Relaxed structures from a DFT study of interstitial H near the interface of Al2O3 on As-terminated In0.5Ga0.5As(001)

They can include metastable forms and reference structures, such as a clean host or a free molecule. Learned potentials proposed many of the starting structures, and made any amorphous part.

A periodic cell (Al58As56Ga24H5In24O81, charge -1), relaxed in r2SCAN:
248
Lattice="11.849 0 0 0 11.7451 0 -0.5169 -0.4714 31.2563" pbc="T T T"
As 0.928 0.748 0.21
As 7.938 2.083 0.227
As 4.13 4.707 0.189
As 8.112 7.747 0.243
As 10.647 4.835 0.385
H 5.239 5.73 0.382
As 0.668 6.507 0.492
As 3.465 9.362 0.623
As 9.599 9.706 0.629
In 11.803 2.763 1.565
In 5.782 8.726 1.564
Ga 2.643 11.474 1.599
Ga 8.521 0.012 1.742
In 5.719 2.945 1.694
Ga 8.997 5.937 1.844
Ga 2.62 5.714 1.899
In 11.685 8.615 1.889
As 4.099 1.306 3.005
As 10.084 1.39 3.101
As 7.387 4.423 3.111
As 4.179 7.19 3.176
As 7.251 10.186 3.2
As 1.417 4.119 3.297
As 1.392 10.139 3.3
As 10.128 7.279 3.5
In 5.655 -0.065 4.646
Ga 8.695 2.829 4.585
Ga 2.852 2.727 4.683
In 5.707 5.722 4.7
Ga 2.805 8.642 4.678
In 11.587 11.629 4.673
In 11.709 5.643 4.784
Ga 8.646 8.748 4.757
As 1.421 1.302 6.127
As 7.303 1.388 6.08
As 4.126 10.159 6.135
As 4.174 4.198 6.171
As 10.001 4.248 6.161
As 1.447 7.189 6.164
As 7.278 7.241 6.151
As 10.035 10.176 6.185
Ga 8.648 -0.094 7.572
In 11.67 2.801 7.589
Ga 2.794 5.703 7.6
Ga 8.577 5.716 7.638
In 5.711 8.704 7.647
In 11.667 8.67 7.626
Ga 2.768 11.594 7.63
In 5.84 2.875 7.707
As 10.11 1.261 8.993
As 10.023 7.202 9.049
As 4.166 1.331 9.062
As 1.416 4.264 9.074
As 4.146 7.158 9.069
As 1.446 10.104 9.105
As 7.34 10.177 9.084
As 7.496 4.188 9.21
In 11.668 -0.158 10.547
Ga 2.802 2.789 10.537
In 5.778 5.671 10.477
In 11.624 5.734 10.513
Ga 2.791 8.594 10.546
In 5.728 -0.143 10.573
Ga 8.703 8.688 10.56
Ga 9.256 2.293 11.054
As 1.408 1.375 11.986
H 10.249 1.381 11.988
As 4.139 4.273 12.029
As 1.368 7.164 12.009
As 7.269 7.229 11.988
As 4.181 10.042 11.999
As 10.074 10.138 12.039
As 7.271 1.347 12.082
As 10.109 4.327 12.109
Ga 2.799 -0.154 13.301
Ga 8.626 5.769 13.414
Ga 8.747 -0.035 13.479
Ga 2.68 5.662 13.479
In -0.192 8.648 13.507
In -0.168 2.803 13.582
In 5.76 2.873 13.562
In 5.755 8.64 13.602
As 4.139 1.242 14.803
As 1.427 10.25 14.822
As 4.006 7.111 14.944
As 9.969 7.147 14.9
As 7.438 10.238 14.918
As 10.133 1.343 15.144
As 7.317 4.425 15.059
As 1.415 4.227 15.157
Ga 2.845 8.855 16.282
In 5.641 -0.221 16.354
Ga 2.787 2.507 16.429
Ga 8.706 2.922 16.45
Ga 8.794 8.77 16.356
In 11.544 5.77 16.471
In -0.096 -0.231 16.619
In 5.518 5.709 16.586
As 0.755 7.965 17.512
As 6.572 7.965 17.526
H 8.423 0.329 17.729
As 2.117 0.574 17.805
As 7.316 1.366 17.753
As 4.568 3.491 17.79
As 4.669 9.608 17.88
As 10.655 9.463 17.961
As 9.981 4.52 18.241
H 1.092 7.66 18.959
Al 2.995 3.972 19.433
O 9.598 -0.227 19.741
O 1.396 4.685 19.746
O 6.878 5.9 19.831
Al -0.179 3.765 19.853
Al 6.914 7.853 19.908
O -0.008 1.978 19.967
Al 8.634 5.718 19.966
Al 1.569 1.074 20.087
Al 7.467 1.755 20.169
O 6.937 9.625 20.19
O 4.51 0.387 20.315
O 8.769 7.494 20.4
Al 10.398 1.065 20.494
O 9.131 2.347 20.521
Al 8.323 10.683 20.513
O 3.813 5.183 20.555
Al 5.609 10.838 20.587
Al 4.506 2.012 20.719
O 2.728 2.528 20.673
O 6.118 2.821 20.699
O 7.116 0.183 20.934
Al 5.471 5.758 20.874
Al 2.122 5.863 21.032
O 5.452 7.524 21.088
O 1.138 -0.094 21.296
O 2.628 7.54 21.399
O 11.143 3.881 21.585
O 8.742 4.973 21.601
O 0.379 6.411 21.593
Al 9.846 8.261 21.648
O -0.307 8.914 21.841
O 9.127 9.886 21.876
Al 9.335 3.338 22.013
Al 4.141 8.336 21.998
O 4.727 10.054 21.995
O 10.496 0.752 22.276
O 6.239 5.145 22.406
Al 1.078 7.872 22.383
Al 0.651 10.42 22.371
O 4.423 2.68 22.478
Al 6.185 3.343 22.452
O 1.983 4.782 22.491
Al 0.183 5.006 22.62
O 7.801 2.569 22.651
Al 2.71 3.206 22.694
Al 7.926 5.916 22.911
O 9.293 7.179 22.981
O 1.933 9.414 23.03
Al 9.738 10.87 23.21
Al 11.415 1.859 23.327
O 1.241 2.438 23.289
Al 4.794 10.994 23.557
O 5.891 0.759 23.741
O 10.104 3.013 23.672
O 4.103 7.733 23.705
O 11.409 10.742 23.819
O 8.471 0.035 24.005
Al 7.472 1.493 24.011
O 3.532 0.53 24.098
O 1.236 7.309 24.08
O 7.094 7.079 24.215
O 6.115 3.164 24.305
O 11.442 5.186 24.306
Al 4.633 1.959 24.416
O 8.314 4.871 24.378
O 6.135 10.018 24.351
O 9.06 9.451 24.524
O 3.224 3.31 24.595
Al 8.815 7.729 24.615
Al 2.585 8.579 24.553
Al 5.397 7.197 24.768
O 3.769 9.983 24.834
Al 9.958 4.309 24.895
Al 7.714 10.456 24.946
O -0.024 1.412 25.004
Al 6.68 4.637 25.096
Al 1.534 2.407 25.188
O 5.119 5.492 25.253
Al 0.824 6.086 25.308
Al -0.127 -0.273 25.395
Al 3.023 -0.282 25.655
O 7.897 1.674 25.803
Al 3.605 4.623 25.789
O 2.485 5.912 25.925
O 9.575 6.972 25.949
O 1.361 10.749 25.924
Al 5.319 9.86 25.973
O 4.939 1.983 26.247
O 0.984 3.704 26.217
O 2.459 1.316 26.266
O 5.329 8.102 26.3
O 2.244 8.447 26.312
O 9.86 3.465 26.443
O 10.32 0.049 26.475
Al 9.526 1.676 26.596
O 7.108 10.264 26.582
O 6.82 4.1 26.743
Al 6.553 2.337 26.757
O 0.304 6.717 26.887
O 4.418 11.124 26.862
Al 10.594 7.551 27.232
O 11.15 9.253 27.252
Al 1.145 9.562 27.332
O 3.51 3.865 27.435
Al 3.501 2.044 27.524
Al 2.149 6.986 27.466
Al 1.109 3.67 27.958
Al 5.21 7.627 28.034
Al 10.627 10.825 27.982
O 3.84 6.533 28.236
Al 7.691 10.023 28.246
Al 9.696 3.714 28.302
Al 6.76 4.856 28.336
O 9.381 1.938 28.366
O 6.897 2.026 28.42
O 6.594 6.591 28.406
O 8.413 8.47 28.352
O 0.468 11.135 28.36
O 1.851 2.14 28.598
Al 4.751 11.225 28.631
O 11.36 4.11 28.667
O 8.467 4.921 28.748
O 1.685 5.306 28.683
O 1.775 8.45 28.65
O 9.048 11.12 28.707
O 10.349 6.762 28.824
O 4.703 9.166 28.764
O 4.454 1.346 28.887
Al 3.623 4.897 28.966
O 6.545 11.174 28.999
Al 8.446 6.869 29.09
Al 7.998 0.811 29.204
O 5.426 4.106 29.199
O 2.974 11.044 29.163
Al 1.552 0.468 29.338
Al -0.084 5.733 29.351
Al 3.061 9.282 29.575
Al 5.668 2.363 29.699
H 9.521 9.433 30.459

A periodic cell (Al58As56Ga24H5In24O81, charge -1), relaxed in r2SCAN:
248
Lattice="11.849 0 0 0 11.7451 0 -0.5169 -0.4714 31.2563" pbc="T T T"
As 3.942 4.659 0.038
As 1.006 0.594 0.271
As 8.201 7.604 0.296
As 8.785 1.655 0.416
As 10.648 4.681 0.398
H 5.228 5.372 0.395
As 0.634 6.375 0.484
As 3.591 9.34 0.608
As 9.745 9.504 0.675
In 6.353 2.533 1.175
In 11.701 2.548 1.547
In 5.904 8.63 1.517
Ga 2.843 11.47 1.611
Ga 2.633 5.617 1.81
Ga 9.07 5.769 1.896
In -0.01 8.492 1.882
Ga 8.859 11.522 1.877
As 4.408 1.315 2.846
As 7.465 4.178 3.023
As 4.258 7.077 3.113
As 1.465 3.976 3.222
As 7.372 10.041 3.237
As 1.549 10.044 3.28
As 10.271 1.216 3.37
As 10.245 7.159 3.496
Ga 3.052 2.654 4.498
Ga 8.793 2.735 4.602
In 5.819 5.56 4.553
Ga 2.934 8.532 4.634
In 5.737 11.589 4.558
In -0.02 5.513 4.737
Ga 8.737 8.588 4.737
In -0.036 11.458 4.788
As 1.68 1.222 6.077
As 7.385 1.258 6.083
As 4.27 4.125 6.12
As 1.55 7.085 6.139
As 7.356 7.072 6.124
As 4.245 10.066 6.118
As 10.112 4.159 6.193
As 10.138 10.002 6.188
In 0.048 2.727 7.447
Ga 8.701 11.469 7.49
In 5.816 2.665 7.618
Ga 2.893 5.616 7.558
Ga 8.786 5.705 7.601
In -0.079 8.53 7.61
In 5.816 8.591 7.586
Ga 2.909 11.505 7.612
As 10.387 1.004 8.775
As 4.2 7.116 9.049
As 4.212 1.248 9.134
As 1.497 4.199 9.064
As 7.347 4.262 9.077
As 10.107 7.152 9.12
As 1.521 10.032 9.079
As 7.394 10.09 9.081
H 9.565 1.997 9.624
Ga 2.843 2.754 10.541
In -0.146 5.646 10.513
Ga 2.85 8.547 10.531
In 5.73 5.71 10.589
Ga 8.752 8.661 10.568
In -0.051 11.469 10.582
In 5.813 11.537 10.578
Ga 8.486 3.085 10.843
As 1.425 1.352 12.005
As 1.413 7.119 12.001
As 7.344 7.197 12.024
As 4.227 10.01 11.999
As 7.382 1.332 12.076
As 4.163 4.205 12.079
As 10.159 4.24 12.136
As 10.113 10.139 12.063
Ga 2.831 -0.194 13.306
Ga 8.835 -0.039 13.536
Ga 2.704 5.637 13.495
Ga 8.684 5.732 13.466
In -0.145 8.613 13.497
In 5.804 2.815 13.603
In 5.788 8.616 13.611
In -0.127 2.724 13.653
As 4.147 1.217 14.811
As 1.443 10.226 14.81
As 4.028 7.097 14.934
As 10.005 7.153 14.909
As 7.445 10.261 14.907
As 7.338 4.408 15.076
As 10.142 1.332 15.209
As 1.407 4.23 15.16
Ga 2.87 8.847 16.261
Ga 8.804 8.783 16.349
In 5.65 -0.212 16.385
Ga 2.793 2.502 16.432
Ga 8.703 2.942 16.519
In 11.543 5.772 16.51
In 5.526 5.718 16.59
In -0.062 11.483 16.63
As 0.781 7.964 17.514
As 6.593 7.977 17.517
H 8.412 0.347 17.784
As 2.128 0.557 17.797
As 7.301 1.38 17.798
As 4.551 3.537 17.763
As 4.663 9.594 17.852
As 10.669 9.455 17.957
As 9.953 4.552 18.265
H 1.118 7.682 18.965
Al 2.978 3.998 19.426
O 9.597 -0.204 19.743
O 1.374 4.713 19.734
O 6.847 5.944 19.835
O -0.039 2.009 19.938
Al -0.196 3.795 19.868
Al 6.889 7.897 19.919
Al 8.599 5.763 20.002
Al 1.535 1.101 20.066
Al 7.424 1.795 20.233
O 6.915 9.676 20.182
O 4.524 0.403 20.317
O 8.739 7.542 20.41
Al 10.373 1.103 20.505
O 9.094 2.385 20.531
O 2.715 2.523 20.55
O 3.783 5.224 20.535
Al 8.317 10.721 20.523
O 6.053 2.841 20.718
Al 5.624 10.883 20.671
Al 4.447 2.015 20.77
Al 5.434 5.805 20.878
O 7.121 0.214 20.989
Al 2.093 5.903 21.018
O 5.416 7.576 21.077
O 1.088 -0.057 21.282
O 2.6 7.583 21.383
O 11.11 3.914 21.587
O 8.702 5.016 21.631
O 0.346 6.451 21.56
Al 9.806 8.303 21.678
O -0.347 8.953 21.828
O 9.091 9.932 21.897
Al 9.286 3.371 22.034
Al 4.105 8.377 22.011
O 4.707 10.093 22.029
O 10.462 0.81 22.282
O 6.186 5.185 22.402
Al 1.045 7.919 22.358
Al 0.594 10.466 22.376
O 4.343 2.744 22.478
Al 6.121 3.386 22.471
O 1.949 4.848 22.491
Al 0.137 5.063 22.612
O 7.743 2.607 22.662
Al 2.689 3.316 22.838
Al 7.866 5.955 22.953
O 9.246 7.225 23.001
O 1.892 9.462 23.013
Al 11.375 1.918 23.332
O 1.2 2.521 23.308
Al 9.664 10.915 23.255
Al 4.743 11.044 23.597
O 10.054 3.062 23.68
O 4.059 7.761 23.706
O 5.829 0.818 23.751
O 11.349 10.775 23.823
O 1.189 7.353 24.046
O 8.425 0.129 24.052
O 3.485 0.587 24.127
Al 7.39 1.574 24.078
O 7.037 7.154 24.181
O 6.065 3.194 24.311
O 11.372 5.246 24.286
O 8.245 4.908 24.417
O 6.091 10.1 24.385
Al 4.595 1.996 24.501
O 8.987 9.531 24.528
O 3.198 3.376 24.639
Al 8.735 7.808 24.62
Al 2.531 8.622 24.553
Al 5.354 7.22 24.774
O 3.712 10.025 24.837
Al 9.91 4.348 24.914
O -0.06 1.44 24.986
Al 7.659 10.548 25.004
Al 1.452 2.45 25.215
Al 6.642 4.611 25.183
O 5.103 5.517 25.3
Al 0.768 6.139 25.281
Al -0.191 -0.233 25.405
Al 2.963 -0.238 25.673
Al 3.557 4.693 25.843
O 7.758 1.675 25.912
O 2.429 5.976 25.886
O 1.304 10.807 25.931
O 9.465 7.054 25.967
Al 5.266 9.9 26
O 0.89 3.772 26.192
O 2.402 1.373 26.265
O 4.887 2.074 26.317
O 5.288 8.14 26.283
O 2.171 8.507 26.303
O 9.785 3.488 26.444
O 10.254 0.109 26.469
Al 9.419 1.708 26.637
O 7.041 10.296 26.623
O 6.793 4.085 26.821
O 0.225 6.797 26.819
O 4.369 11.189 26.855
Al 6.474 2.333 26.988
Al 10.534 7.609 27.218
O 11.082 9.314 27.235
Al 1.078 9.625 27.344
O 3.337 3.933 27.465
Al 2.065 7.046 27.451
Al 3.381 2.117 27.553
Al 1.059 3.753 27.939
Al 5.166 7.672 28.018
Al 10.549 10.874 27.981
O 3.767 6.617 28.171
Al 9.633 3.753 28.332
Al 7.61 10.082 28.299
O 9.271 1.996 28.38
Al 6.7 4.904 28.387
O 6.546 6.641 28.407
O 8.324 8.53 28.432
O 0.389 11.192 28.357
O 1.729 2.182 28.591
O 1.573 5.447 28.617
O 1.708 8.507 28.649
Al 4.68 11.305 28.634
O 6.782 2.129 28.702
O 11.3 4.169 28.651
O 4.665 9.221 28.721
O 8.977 11.167 28.683
O 8.418 4.976 28.774
O 10.305 6.823 28.812
O 4.336 1.402 28.867
Al 3.523 5.038 28.998
O 6.466 11.255 29.034
O 5.281 4.237 29.143
Al 8.398 6.907 29.104
O 2.908 11.068 29.144
Al 7.947 0.845 29.329
Al -0.143 5.79 29.346
Al 1.486 0.499 29.355
Al 3.031 9.309 29.557
Al 5.348 2.536 29.835
H 9.565 9.362 30.503

A periodic cell (Al58As56Ga24H5In24O81, charge -1), relaxed in r2SCAN:
248
Lattice="11.849 0 0 0 11.7451 0 -0.5169 -0.4714 31.2563" pbc="T T T"
As 0.923 0.723 0.208
As 8.005 2.069 0.23
As 4.117 4.714 0.181
As 8.119 7.728 0.244
As 10.631 4.791 0.381
H 5.239 5.72 0.392
As 0.652 6.478 0.497
As 3.463 9.32 0.615
As 9.612 9.692 0.633
In 11.8 2.736 1.57
In 5.712 2.89 1.617
In 5.786 8.7 1.555
Ga 2.648 11.439 1.584
Ga 8.555 0.006 1.732
Ga 8.989 5.905 1.834
Ga 2.612 5.706 1.897
In 11.676 8.577 1.899
As 4.097 1.282 2.974
As 10.097 1.375 3.127
As 7.36 4.381 3.067
As 4.181 7.171 3.184
As 7.266 10.166 3.182
As 1.423 4.095 3.299
As 1.394 10.11 3.287
As 10.123 7.228 3.51
Ga 8.683 2.847 4.556
In 5.649 11.65 4.603
Ga 2.855 2.686 4.671
In 5.713 5.677 4.677
Ga 2.797 8.62 4.673
Ga 8.651 8.727 4.739
In 11.624 11.615 4.679
In 11.707 5.586 4.805
As 7.306 1.36 6.042
As 1.433 1.3 6.146
As 7.277 7.209 6.134
As 4.134 10.135 6.12
As 4.16 4.184 6.165
As 10.005 4.179 6.195
As 1.441 7.163 6.168
As 10.043 10.159 6.171
Ga 8.596 11.591 7.534
In 5.766 2.756 7.647
Ga 2.767 5.665 7.614
Ga 8.674 5.754 7.571
In 5.676 8.64 7.623
In 11.653 8.644 7.618
Ga 2.784 11.581 7.595
In 11.537 2.576 7.711
As 1.369 4.199 9.033
As 4.144 1.294 9.107
As 7.313 4.316 9.088
As 4.098 7.153 9.085
As 10.036 7.186 9.089
As 1.44 10.106 9.076
As 7.279 10.115 9.052
As 9.77 1.043 9.374
H 8.882 0.145 10.329
Ga 2.785 2.828 10.518
In 11.653 5.687 10.52
Ga 8.685 8.704 10.545
In 5.764 -0.146 10.593
Ga 8.662 2.901 10.591
In 5.694 5.747 10.584
Ga 2.773 8.615 10.553
In -0.089 11.568 10.603
As 1.423 1.406 12.019
As 1.352 7.171 12.013
As 7.3 7.229 12.02
As 4.176 10.056 12.004
As 7.327 1.421 12.056
As 10.082 4.249 12.075
As 4.119 4.251 12.07
As 10.076 10.159 12.052
Ga 2.796 -0.158 13.327
Ga 8.647 5.728 13.424
Ga 8.759 -0.012 13.478
Ga 2.662 5.676 13.488
In -0.216 8.64 13.52
In -0.178 2.787 13.607
In 5.761 2.845 13.586
In 5.742 8.641 13.604
As 4.119 1.248 14.825
As 1.413 10.242 14.827
As 9.953 7.141 14.909
As 7.411 10.275 14.895
As 3.995 7.117 14.951
As 7.308 4.425 15.069
As 10.12 1.34 15.158
As 1.379 4.247 15.153
Ga 8.777 8.794 16.334
Ga 2.839 8.863 16.29
In 5.628 -0.201 16.375
Ga 2.763 2.524 16.433
Ga 8.697 2.938 16.466
In 11.525 5.788 16.496
In -0.096 -0.234 16.626
In 5.515 5.724 16.588
As 0.745 7.98 17.525
As 6.572 7.984 17.519
H 8.424 0.334 17.741
As 2.11 0.584 17.807
As 7.318 1.373 17.769
As 4.555 3.51 17.775
As 4.662 9.616 17.884
As 10.634 9.47 17.954
As 9.981 4.522 18.257
H 1.069 7.682 18.977
Al 3 3.977 19.44
O 9.608 -0.214 19.746
O 1.402 4.691 19.751
O 6.88 5.913 19.826
Al -0.173 3.776 19.864
Al 6.92 7.865 19.906
O -0.003 1.989 19.974
Al 8.636 5.728 19.974
Al 1.572 1.084 20.091
Al 7.471 1.766 20.188
O 6.945 9.638 20.187
O 4.522 0.391 20.314
O 8.772 7.504 20.401
Al 10.404 1.077 20.504
O 9.137 2.359 20.528
Al 8.334 10.693 20.516
O 3.819 5.19 20.557
Al 5.623 10.847 20.603
Al 4.505 2.009 20.739
O 2.737 2.53 20.663
O 6.113 2.827 20.704
O 7.127 0.19 20.948
Al 5.476 5.769 20.875
Al 2.13 5.869 21.036
O 5.456 7.537 21.084
O 1.143 -0.087 21.296
O 2.636 7.547 21.398
O 11.146 3.893 21.594
O 8.742 4.982 21.607
O 0.387 6.417 21.594
Al 9.851 8.268 21.652
O -0.3 8.921 21.838
O 9.135 9.894 21.878
Al 9.339 3.349 22.022
Al 4.146 8.345 22.001
O 4.736 10.062 22.002
O 10.503 0.764 22.284
O 6.24 5.155 22.405
Al 1.085 7.881 22.381
Al 0.657 10.428 22.373
O 4.422 2.687 22.486
Al 6.185 3.354 22.458
O 1.99 4.792 22.497
O 7.801 2.576 22.65
Al 0.189 5.017 22.627
Al 2.717 3.221 22.725
Al 7.926 5.926 22.92
O 9.299 7.186 22.983
O 1.942 9.422 23.026
Al 9.742 10.874 23.217
Al 11.418 1.871 23.338
O 1.245 2.449 23.3
Al 4.801 11 23.567
O 5.896 0.768 23.741
O 10.106 3.025 23.681
O 4.109 7.737 23.705
O 11.415 10.746 23.819
O 8.476 0.045 24.007
Al 7.476 1.503 24.017
O 3.538 0.536 24.106
O 1.241 7.32 24.077
O 7.099 7.095 24.21
O 6.118 3.169 24.306
O -0.402 5.195 24.312
Al 4.641 1.962 24.429
O 8.313 4.879 24.385
O 6.143 10.029 24.357
O 9.066 9.461 24.524
O 3.232 3.315 24.605
Al 8.82 7.739 24.617
Al 2.592 8.587 24.554
Al 5.403 7.201 24.77
O 3.777 9.988 24.837
Al 9.961 4.322 24.907
O -0.019 1.414 25.01
Al 7.722 10.467 24.954
Al 6.685 4.634 25.111
Al 1.538 2.407 25.202
O 5.127 5.497 25.258
Al 0.827 6.103 25.309
Al -0.122 -0.272 25.398
Al 3.03 -0.28 25.663
O 7.901 1.678 25.808
Al 3.611 4.63 25.801
O 2.486 5.915 25.922
O 9.581 6.976 25.946
O 1.369 10.75 25.919
Al 5.328 9.864 25.98
O 0.988 3.701 26.228
O 2.468 1.318 26.276
O 4.948 1.984 26.256
O 5.337 8.105 26.3
O 2.252 8.448 26.311
O 9.865 3.473 26.449
O 10.324 0.05 26.473
Al 9.535 1.681 26.597
O 7.117 10.265 26.587
Al 6.561 2.332 26.777
O 6.823 4.096 26.754
O 0.306 6.728 26.884
O 4.425 11.126 26.868
Al 10.594 7.558 27.236
O 11.156 9.258 27.249
Al 1.151 9.564 27.33
O 3.517 3.868 27.443
Al 3.508 2.047 27.538
Al 2.151 6.987 27.469
Al 1.116 3.673 27.967
Al 5.216 7.627 28.034
Al 10.636 10.829 27.983
O 3.846 6.535 28.229
Al 9.704 3.712 28.319
Al 6.766 4.856 28.347
O 8.423 8.465 28.347
Al 7.701 10.02 28.253
O 9.395 1.935 28.365
O 6.911 2.024 28.438
O 6.599 6.591 28.404
O 0.48 11.139 28.352
O 1.862 2.142 28.609
O 1.779 8.453 28.648
Al 4.76 11.225 28.638
O 11.368 4.112 28.675
O 8.475 4.924 28.748
O 1.688 5.318 28.677
O 9.059 11.116 28.706
O 10.357 6.763 28.826
O 4.709 9.166 28.764
O 4.468 1.345 28.894
Al 3.629 4.905 28.974
O 6.553 11.169 29.005
Al 8.453 6.866 29.093
Al 8.021 0.809 29.214
O 5.434 4.104 29.209
O 2.984 11.044 29.173
Al 1.558 0.466 29.346
Al -0.076 5.738 29.355
Al 3.067 9.279 29.576
Al 5.679 2.362 29.718
H 9.553 9.418 30.467

A periodic cell (Al58As56Ga24H5In24O81, net moment 1 μB), relaxed in r2SCAN:
248
Lattice="11.849 0 0 0 11.7451 0 -0.5169 -0.4714 31.2563" pbc="T T T"
As 0.937 0.714 0.218
As 7.972 2.065 0.236
As 4.136 4.688 0.192
As 8.122 7.717 0.247
As 10.656 4.783 0.366
H 5.242 5.712 0.392
As 0.669 6.468 0.477
As 3.469 9.318 0.619
As 9.612 9.676 0.634
In 5.795 8.702 1.541
In 11.818 2.73 1.563
Ga 2.659 11.435 1.589
Ga 8.536 -0.014 1.734
In 5.742 2.914 1.658
Ga 9.01 5.884 1.819
Ga 2.624 5.694 1.89
In 11.701 8.576 1.871
As 4.138 1.272 2.974
As 10.096 1.365 3.111
As 7.393 4.391 3.106
As 4.194 7.166 3.173
As 7.261 10.15 3.191
As 1.431 4.092 3.294
As 1.405 10.101 3.291
As 10.144 7.218 3.471
Ga 2.898 2.694 4.629
Ga 8.701 2.81 4.574
In 5.669 11.644 4.629
In 5.72 5.692 4.691
Ga 2.82 8.613 4.668
Ga 8.649 8.674 4.702
In 11.602 11.591 4.658
In 11.724 5.613 4.777
As 1.49 1.261 6.064
As 7.329 1.345 6.082
As 4.144 10.129 6.136
As 10.047 10.08 6.117
As 4.181 4.171 6.161
As 10.019 4.21 6.178
As 1.463 7.159 6.162
As 7.289 7.204 6.157
In -0.068 2.783 7.502
Ga 8.662 11.53 7.487
Ga 2.805 5.679 7.599
Ga 8.678 5.758 7.619
In 11.68 8.639 7.611
In 5.731 8.686 7.649
Ga 2.783 11.567 7.617
In 5.777 2.756 7.669
As 10.377 0.979 8.738
As 4.141 1.296 9.111
As 1.407 4.261 9.081
As 7.283 4.345 9.115
As 4.13 7.169 9.066
As 10.045 7.21 9.097
As 1.456 10.078 9.092
As 7.338 10.182 9.092
H 9.488 2.03 9.689
Ga 2.778 2.801 10.543
Ga 2.79 8.596 10.548
In 5.759 -0.122 10.62
In 11.62 5.711 10.558
In 5.668 5.763 10.604
Ga 8.688 8.711 10.57
In -0.113 11.511 10.589
Ga 8.561 3.036 10.743
As 1.369 1.394 12.004
As 1.36 7.177 12.02
As 7.29 7.247 12.03
As 4.176 10.057 12.004
As 7.32 1.419 12.097
As 4.107 4.247 12.08
As 10.056 10.178 12.067
As 10.079 4.304 12.158
Ga 2.781 -0.148 13.316
Ga 8.755 0.006 13.524
Ga 2.657 5.681 13.504
Ga 8.643 5.788 13.48
In -0.199 8.665 13.527
In -0.175 2.798 13.639
In 5.754 2.862 13.618
In 5.744 8.663 13.624
As 4.103 1.255 14.821
As 1.419 10.26 14.836
As 9.959 7.197 14.938
As 7.41 10.29 14.922
As 3.999 7.124 14.952
As 7.306 4.443 15.087
As 10.122 1.353 15.182
As 1.38 4.262 15.17
Ga 2.841 8.867 16.294
In 5.61 -0.186 16.386
Ga 2.758 2.531 16.441
Ga 8.78 8.826 16.378
Ga 8.69 2.951 16.491
In 11.52 5.804 16.507
In -0.088 -0.225 16.648
In 5.505 5.734 16.606
As 0.754 7.988 17.532
As 6.57 7.991 17.527
H 8.407 0.337 17.736
As 2.122 0.589 17.814
As 7.305 1.38 17.775
As 4.552 3.516 17.773
As 4.659 9.618 17.886
As 10.653 9.49 17.99
As 9.977 4.524 18.254
H 1.095 7.691 18.978
Al 2.996 3.972 19.445
O 9.592 -0.217 19.741
O 1.396 4.685 19.751
O 6.869 5.911 19.826
Al -0.176 3.766 19.866
Al 6.91 7.863 19.916
O -0.009 1.979 19.971
Al 8.624 5.725 19.976
Al 1.568 1.077 20.099
Al 7.463 1.765 20.2
O 6.934 9.635 20.192
O 4.512 0.382 20.316
O 8.764 7.501 20.402
Al 10.396 1.069 20.502
O 9.132 2.356 20.522
Al 8.324 10.689 20.521
O 3.812 5.183 20.562
Al 5.616 10.844 20.616
O 2.733 2.524 20.669
O 6.099 2.824 20.705
Al 4.498 1.997 20.753
Al 5.467 5.765 20.88
O 7.118 0.188 20.955
Al 2.121 5.863 21.042
O 5.448 7.532 21.089
O 1.141 -0.098 21.298
O 2.627 7.54 21.406
O 11.139 3.887 21.591
O 8.735 4.976 21.605
O 0.378 6.411 21.598
Al 9.845 8.262 21.656
O -0.307 8.913 21.848
O 9.129 9.888 21.878
Al 9.333 3.343 22.019
Al 4.136 8.338 22.008
O 4.726 10.055 22.008
O 10.496 0.755 22.28
O 6.235 5.15 22.408
Al 1.076 7.869 22.394
Al 0.654 10.419 22.378
O 4.415 2.677 22.494
Al 6.178 3.349 22.461
O 1.98 4.782 22.499
O 7.793 2.566 22.642
Al 0.18 5.01 22.63
Al 2.708 3.212 22.725
Al 7.922 5.92 22.921
O 9.293 7.178 22.985
O 1.933 9.41 23.038
Al 9.738 10.866 23.219
Al 11.409 1.858 23.34
O 1.238 2.434 23.301
Al 4.794 10.991 23.573
O 5.89 0.758 23.743
O 10.098 3.014 23.677
O 4.104 7.729 23.712
O 11.412 10.747 23.822
O 8.471 0.036 24.007
Al 7.471 1.494 24.012
O 3.532 0.527 24.108
O 1.235 7.303 24.09
O 7.095 7.084 24.218
O 6.117 3.161 24.31
O 11.441 5.183 24.316
Al 4.635 1.953 24.427
O 8.311 4.87 24.383
O 6.136 10.019 24.361
O 9.062 9.453 24.526
O 3.225 3.308 24.607
Al 8.816 7.732 24.62
Al 2.586 8.575 24.561
Al 5.399 7.196 24.775
O 3.77 9.979 24.844
Al 9.955 4.309 24.903
O -0.032 1.415 25.019
Al 7.716 10.459 24.955
Al 6.682 4.632 25.107
Al 1.531 2.403 25.201
O 5.123 5.49 25.26
Al 0.827 6.076 25.322
Al -0.128 -0.275 25.402
Al 3.022 -0.287 25.664
O 7.9 1.671 25.806
Al 3.61 4.621 25.799
O 2.491 5.912 25.933
O 1.36 10.747 25.93
O 9.578 6.971 25.951
Al 5.322 9.857 25.983
O 0.99 3.708 26.224
O 2.46 1.313 26.276
O 4.944 1.975 26.255
O 5.333 8.099 26.307
O 2.244 8.444 26.319
O 9.861 3.463 26.447
O 10.318 0.039 26.48
Al 9.532 1.671 26.596
O 7.112 10.263 26.59
Al 6.558 2.329 26.765
O 6.822 4.092 26.752
O 0.307 6.705 26.905
O 4.417 11.12 26.872
Al 10.596 7.549 27.235
O 11.153 9.248 27.257
Al 1.146 9.558 27.337
O 3.518 3.858 27.442
Al 3.507 2.038 27.53
Al 2.159 6.985 27.471
Al 1.116 3.662 27.965
Al 5.218 7.622 28.04
Al 10.63 10.82 27.987
O 3.847 6.53 28.244
Al 9.701 3.707 28.308
Al 6.765 4.848 28.344
Al 7.694 10.02 28.254
O 9.387 1.931 28.368
O 6.905 2.023 28.43
O 6.6 6.583 28.41
O 8.41 8.465 28.361
O 0.472 11.129 28.366
O 1.856 2.133 28.609
Al 4.756 11.22 28.639
O 11.366 4.109 28.664
O 1.698 5.297 28.688
O 1.778 8.444 28.656
O 9.055 11.112 28.718
O 8.472 4.914 28.755
O 10.349 6.76 28.827
O 4.712 9.162 28.771
O 4.459 1.34 28.896
Al 3.628 4.893 28.969
O 6.55 11.173 29.008
Al 8.448 6.86 29.086
Al 8.01 0.806 29.204
O 5.431 4.101 29.211
O 2.982 11.037 29.18
Al 1.558 0.459 29.343
Al -0.071 5.738 29.325
Al 3.068 9.272 29.576
Al 5.673 2.358 29.702
H 9.523 9.405 30.461
